Relaxed structures: Fe(110) on Na2O(110) (antifluorite structure)

The metal film is strained to fit the substrate, and the learned potential PET-MAD placed it. DFT then relaxed the substrate's upper half and the film's two nearest planes, with the rest of the film rigid.

The interface (48 Fe, 30 Na and 15 O atoms), relaxed in r2SCAN+rVV10:
93
Lattice="3.8734 5.4779 0 -7.7469 5.4779 0 0 0 27.0679" pbc="T T F"
Na -5.808 4.205 5.503
Na -1.935 4.205 5.503
Na 1.939 4.205 5.503
Na -5.811 6.731 5.5
Na -1.938 6.731 5.5
Na 1.936 6.731 5.5
O -3.873 5.47 5.656
O 0 5.47 5.656
O -3.873 10.947 5.656
O -1.938 2.734 7.404
O -5.812 8.212 7.404
O -1.938 8.212 7.404
Na 0 1.364 7.475
Na -3.871 4.097 7.477
Na 0.003 4.097 7.477
Na -3.874 6.842 7.475
Na 0 6.842 7.475
Na -3.871 9.575 7.477
O 0 0 9.411
Na -1.937 1.369 9.411
Na -5.81 4.108 9.41
Na -1.937 4.108 9.41
Na 1.937 4.108 9.41
O -3.873 5.478 9.411
O 0 5.478 9.411
Na -5.81 6.847 9.411
Na -1.937 6.847 9.411
O -1.906 2.717 11.345
Na -3.858 4.047 11.315
Na 0.028 4.097 11.289
Na -3.895 6.814 11.312
Na -0.017 6.873 11.331
O -1.968 8.225 11.348
Na 0.013 1.351 11.382
O -5.816 8.207 11.414
Na -3.903 9.559 11.364
Na -1.78 4.049 13.209
O -3.775 5.323 13.212
O -0.098 5.606 13.225
Na -5.795 4.11 13.307
Na -2.086 6.929 13.268
O -3.889 10.928 13.277
Na -1.969 1.398 13.365
Na 1.828 4.135 13.386
Na -5.713 6.846 13.416
Fe -3.536 4.999 15.058
Fe -0.346 5.832 15.087
Fe -3.878 10.875 15.163
Fe 0.527 2.182 16.049
Fe 0.013 8.153 16.04
Fe -4.422 8.601 16.04
Fe -1.436 3.736 16.116
Fe 1.279 4.442 16.146
Fe 1.997 6.745 16.13
Fe -2.461 7.049 16.132
Fe -2.008 9.495 16.108
Fe -5.175 6.33 16.152
Fe -4.473 4.514 18.027
Fe -1.948 5.396 17.966
Fe 0.577 6.268 18.031
Fe -0.665 1.753 18.137
Fe -2.601 3.073 18.134
Fe -0.014 4.002 18.128
Fe 2.616 4.953 18.062
Fe -6.512 5.83 18.061
Fe -3.889 6.777 18.139
Fe -1.284 7.712 18.133
Fe -5.82 8.132 18.097
Fe -3.227 9.025 18.127
Fe 0.642 2.173 20.175
Fe -1.295 3.543 20.175
Fe 1.287 4.456 20.175
Fe -3.232 4.912 20.175
Fe -0.65 5.825 20.175
Fe -5.169 6.282 20.175
Fe 1.933 6.738 20.175
Fe -2.586 7.195 20.175
Fe -0.004 8.108 20.175
Fe -4.523 8.564 20.175
Fe -1.941 9.477 20.175
Fe -3.877 10.847 20.175
Fe -0.65 1.717 22.194
Fe -2.586 3.086 22.194
Fe -0.004 3.999 22.194
Fe -4.523 4.456 22.194
Fe 2.578 4.912 22.194
Fe -1.941 5.369 22.194
Fe -6.46 5.825 22.194
Fe 0.642 6.282 22.194
Fe -3.877 6.738 22.194
Fe -1.295 7.651 22.194
Fe -5.814 8.108 22.194
Fe -3.232 9.021 22.194

The substrate's slab alone (30 Na and 15 O atoms), relaxed in r2SCAN+rVV10:
45
Lattice="3.8734 5.4779 0 -7.7469 5.4779 0 0 0 27.0679" pbc="T T F"
Na -5.808 4.205 5.503
Na -1.935 4.205 5.503
Na 1.939 4.205 5.503
Na -5.811 6.731 5.5
Na -1.938 6.731 5.5
Na 1.936 6.731 5.5
O -3.873 5.47 5.656
O 0 5.47 5.656
O -3.873 10.947 5.656
O -1.938 2.734 7.404
O -5.812 8.212 7.404
O -1.938 8.212 7.404
Na 0 1.364 7.475
Na -3.871 4.097 7.477
Na 0.003 4.097 7.477
Na -3.874 6.842 7.475
Na 0 6.842 7.475
Na -3.871 9.575 7.477
O 0 0 9.411
Na -1.937 1.369 9.411
Na -5.81 4.108 9.41
Na -1.937 4.108 9.41
Na 1.937 4.108 9.41
O -3.873 5.478 9.411
O 0 5.478 9.411
Na -5.81 6.847 9.411
Na -1.937 6.847 9.411
Na -0.003 1.373 11.343
Na -3.871 4.107 11.342
Na 0.002 4.107 11.342
Na -3.876 6.851 11.343
Na -0.003 6.851 11.343
Na -3.871 9.585 11.342
O -1.938 2.738 11.414
O 1.936 2.738 11.414
O -1.938 8.216 11.414
O -3.874 5.476 13.166
O 0 5.476 13.166
O -3.874 10.953 13.166
Na -5.807 4.211 13.32
Na -1.934 4.211 13.32
Na 1.94 4.211 13.32
Na -5.811 6.734 13.319
Na -1.937 6.734 13.319
Na 1.936 6.734 13.319

The strained film alone (48 Fe atoms), relaxed in r2SCAN+rVV10:
48
Lattice="3.8734 5.4779 0 -7.7469 5.4779 0 0 0 27.0679" pbc="T T F"
Fe 0.379 0.855 15.348
Fe -1.558 2.224 15.348
Fe 1.024 3.137 15.348
Fe -3.495 3.594 15.348
Fe -0.912 4.507 15.348
Fe -5.431 4.963 15.348
Fe 1.67 5.42 15.348
Fe -2.849 5.876 15.348
Fe -0.267 6.789 15.348
Fe -4.786 7.246 15.348
Fe -2.203 8.159 15.348
Fe -4.14 9.528 15.348
Fe -0.266 2.677 17.42
Fe 2.317 3.59 17.42
Fe -2.202 4.047 17.42
Fe 0.38 4.96 17.42
Fe -4.139 5.416 17.42
Fe 2.962 5.872 17.42
Fe -1.557 6.329 17.42
Fe -6.076 6.785 17.42
Fe 1.026 7.242 17.42
Fe -3.493 7.698 17.42
Fe -0.911 8.611 17.42
Fe -2.848 9.981 17.42
Fe 0.377 0.859 19.497
Fe -1.56 2.228 19.497
Fe 1.023 3.141 19.497
Fe -3.496 3.598 19.497
Fe -0.914 4.511 19.497
Fe -5.433 4.967 19.497
Fe 1.668 5.424 19.497
Fe -2.851 5.88 19.497
Fe -0.268 6.793 19.497
Fe -4.787 7.25 19.497
Fe -2.205 8.162 19.497
Fe -4.142 9.532 19.497
Fe -0.268 2.685 21.515
Fe 2.314 3.598 21.515
Fe -2.205 4.054 21.515
Fe 0.377 4.967 21.515
Fe -4.142 5.424 21.515
Fe 2.96 5.88 21.515
Fe -1.559 6.337 21.515
Fe -6.079 6.793 21.515
Fe 1.023 7.249 21.515
Fe -3.496 7.706 21.515
Fe -0.914 8.619 21.515
Fe -2.851 9.988 21.515
